Relaxed structures: Fdd2 Ba3P4(010) on Fm-3m BaO(100)

2 cells of Ba3P4(010) on 6 of BaO(100), with [10-1] along [011]; the film is strained by +4.0% and −4.3% in the plane and +0.1% along its normal. The learned potential PET-MAD placed the film on the substrate, for up to three pairs of terminations. DFT then relaxed up to 6 Å on each side of the interface, with the rest of the substrate held and the rest of the film rigid, and the same atoms of each slab alone.

The interface (72 Ba, 42 O and 40 P atoms), relaxed in r2SCAN+rVV10:
154
Lattice="-7.8013 0 0 -3.9007 -11.702 0 0 0 53.76" pbc="T T F"
Ba -7.802 -7.803 6.596
Ba -3.901 -7.803 6.596
Ba -7.802 -3.902 6.596
Ba -3.901 -3.902 6.596
Ba -3.901 -0.001 6.596
Ba 0 -0.001 6.596
O -9.757 -9.76 6.734
O -5.856 -9.76 6.734
O -5.856 -5.859 6.734
O -1.955 -5.859 6.734
O -5.856 -1.959 6.734
O -1.955 -1.959 6.734
O -7.809 -11.698 9.268
O -3.908 -11.698 9.268
Ba -9.749 -9.748 9.326
Ba -5.848 -9.748 9.326
O -7.809 -7.797 9.268
O -3.908 -7.797 9.268
Ba -9.749 -5.847 9.326
Ba -5.848 -5.847 9.326
O -7.809 -3.897 9.268
O -3.908 -3.897 9.268
Ba -5.848 -1.947 9.326
Ba -1.947 -1.947 9.326
O -9.752 -9.752 12.106
O -5.851 -9.752 12.106
Ba -7.801 -7.801 12.106
Ba -3.901 -7.801 12.106
O -5.851 -5.851 12.106
O -1.95 -5.851 12.106
Ba -7.801 -3.901 12.106
Ba -3.901 -3.901 12.106
O -5.851 -1.95 12.106
O -1.95 -1.95 12.106
Ba -3.901 0 12.106
Ba 0 0 12.106
Ba -9.752 -9.752 14.864
Ba -5.851 -9.752 14.864
O -7.801 -7.801 14.864
O -3.901 -7.801 14.864
Ba -5.851 -5.851 14.864
Ba -1.95 -5.851 14.864
O -7.801 -3.901 14.864
O -3.901 -3.901 14.864
Ba -5.851 -1.95 14.864
Ba -1.95 -1.95 14.864
O -3.901 0 14.864
O 0 0 14.864
O -9.752 -9.752 17.623
O -5.851 -9.752 17.623
Ba -7.801 -7.801 17.623
Ba -3.901 -7.801 17.623
O -5.851 -5.851 17.623
O -1.95 -5.851 17.623
Ba -7.801 -3.901 17.623
Ba -3.901 -3.901 17.623
O -5.851 -1.95 17.623
O -1.95 -1.95 17.623
Ba -3.901 0 17.623
Ba 0 0 17.623
O -7.804 -7.791 20.334
Ba -5.85 -1.969 20.334
Ba -1.943 -1.993 20.265
O -7.789 -11.698 20.423
O -3.922 -11.653 20.374
Ba -9.722 -9.733 20.449
Ba -5.917 -9.68 20.425
O -3.939 -3.915 20.438
O -3.874 -7.835 20.539
Ba -9.694 -5.886 20.458
Ba -5.859 -5.877 20.476
O -7.714 -3.964 20.491
O -1.904 -2.007 22.786
O -6.009 -1.787 22.842
Ba -0.163 -0.09 22.909
O -1.928 -5.71 22.994
O -5.968 -9.621 23.066
Ba -3.752 -3.739 23.071
Ba -3.905 -0.067 23.095
Ba -3.87 -7.866 23.209
Ba -7.781 -3.805 23.23
O -9.84 -9.98 23.416
O -5.753 -5.809 23.684
Ba -7.804 -7.788 23.775
Ba -10.262 -10.876 25.831
Ba -4.756 -5.354 25.967
P -4.333 -1.838 26.023
P -10.242 -7.597 26.222
P -2.684 -2.689 27.206
P -0.589 -1.76 27.181
P -8.613 -8.567 27.325
P -6.535 -7.667 27.351
Ba -6.772 -11.208 27.634
Ba -8.816 -5.304 27.747
P -0.047 -0.134 28.716
P -5.988 -6.034 28.84
Ba -5.628 -2.451 28.888
Ba -3.737 -8.378 28.983
Ba -1.692 -2.368 30.409
Ba -7.591 -8.305 30.481
P -2.08 -6.041 30.635
P -4.019 -0.172 30.629
Ba -10.57 -11.13 32.039
P -2.624 -7.725 31.984
Ba -4.719 -5.279 32.039
P -4.575 -1.874 31.984
P -4.752 -8.573 32.111
P -6.702 -2.722 32.111
P -6.305 -7.701 33.409
P -8.255 -1.85 33.409
Ba -6.543 -11.078 33.477
Ba -8.493 -5.227 33.477
Ba -3.623 -8.15 35.125
Ba -5.573 -2.299 35.125
P -9.23 -10.62 35.187
P -3.379 -4.769 35.187
P -7.677 -11.493 36.487
P -9.628 -5.642 36.487
P -5.552 -10.645 36.618
Ba -7.648 -8.201 36.562
P -7.502 -4.794 36.618
Ba -1.797 -2.35 36.562
P -5.012 -8.953 37.983
P -6.962 -3.102 37.983
Ba -10.55 -11.262 38.085
Ba -4.699 -5.41 38.085
Ba -6.65 -11.267 39.633
Ba -8.6 -5.416 39.633
P -8.909 -8.955 39.742
P -3.058 -3.104 39.742
P -9.45 -10.65 41.103
P -3.6 -4.799 41.103
P -11.578 -11.499 41.23
Ba -3.744 -8.205 41.158
P -5.727 -5.648 41.23
Ba -5.694 -2.354 41.158
P -5.319 -10.623 42.539
P -7.27 -4.772 42.539
Ba -7.532 -8.151 42.63
Ba -1.681 -2.3 42.63
Ba -10.367 -11.1 44.212
Ba -4.516 -5.249 44.212
P -10.195 -7.742 44.414
P -4.344 -1.891 44.414
Ba -6.555 -11.119 45.544
Ba -8.505 -5.268 45.544
P -6.484 -7.697 45.7
P -0.633 -1.846 45.7
P -8.612 -8.562 45.782
P -2.761 -2.711 45.782
P -5.866 -6.04 47.069
P -7.816 -0.189 47.069
Ba -3.776 -8.527 47.179
Ba -5.726 -2.676 47.179

The strained slab of Fdd2 Ba3P4(010) alone (30 Ba and 40 P atoms), relaxed in r2SCAN+rVV10:
70
Lattice="-7.8013 0 0 -3.9007 -11.702 0 0 0 34.56" pbc="T T F"
Ba -10.403 -11.155 6.656
Ba -4.552 -5.304 6.656
P -10.266 -7.718 6.787
P -4.415 -1.867 6.787
P -8.642 -8.566 8.002
P -6.514 -7.695 7.976
P -2.791 -2.715 8.002
P -0.663 -1.844 7.977
Ba -6.825 -11.219 8.341
Ba -8.775 -5.368 8.341
P -5.929 -6.015 9.427
P -0.079 -0.164 9.428
Ba -3.72 -8.358 9.651
Ba -5.671 -2.507 9.651
Ba -7.581 -8.249 11.141
Ba -1.73 -2.398 11.141
P -2.085 -5.997 11.321
P -4.035 -0.146 11.321
Ba -10.574 -11.095 12.734
P -2.628 -7.689 12.679
Ba -4.723 -5.244 12.734
P -4.578 -1.839 12.679
P -4.755 -8.538 12.806
P -6.706 -2.687 12.806
P -6.309 -7.666 14.104
P -8.259 -1.815 14.104
Ba -6.547 -11.043 14.172
Ba -8.497 -5.192 14.172
Ba -3.627 -8.115 15.82
Ba -5.577 -2.264 15.82
P -9.233 -10.585 15.882
P -3.382 -4.734 15.882
P -7.681 -11.458 17.183
P -9.631 -5.607 17.183
P -5.555 -10.61 17.313
Ba -7.651 -8.166 17.257
P -7.506 -4.759 17.313
Ba -1.8 -2.315 17.257
P -5.015 -8.918 18.678
P -6.966 -3.067 18.678
Ba -10.554 -11.226 18.78
Ba -4.703 -5.375 18.78
Ba -6.654 -11.232 20.328
Ba -8.604 -5.381 20.328
P -8.912 -8.92 20.437
P -3.062 -3.069 20.437
P -9.454 -10.615 21.798
P -3.603 -4.764 21.798
P -11.582 -11.464 21.925
Ba -3.748 -8.17 21.853
P -5.731 -5.613 21.925
Ba -5.698 -2.319 21.853
P -5.323 -10.588 23.234
P -7.273 -4.737 23.234
Ba -7.536 -8.116 23.325
Ba -1.685 -2.265 23.325
Ba -10.371 -11.065 24.907
Ba -4.52 -5.214 24.907
P -10.198 -7.707 25.109
P -4.347 -1.856 25.109
Ba -6.559 -11.084 26.24
Ba -8.509 -5.233 26.24
P -6.487 -7.662 26.395
P -0.636 -1.811 26.395
P -8.616 -8.527 26.477
P -2.765 -2.676 26.477
P -5.87 -6.005 27.764
P -7.82 -0.153 27.764
Ba -3.779 -8.492 27.875
Ba -5.73 -2.641 27.875
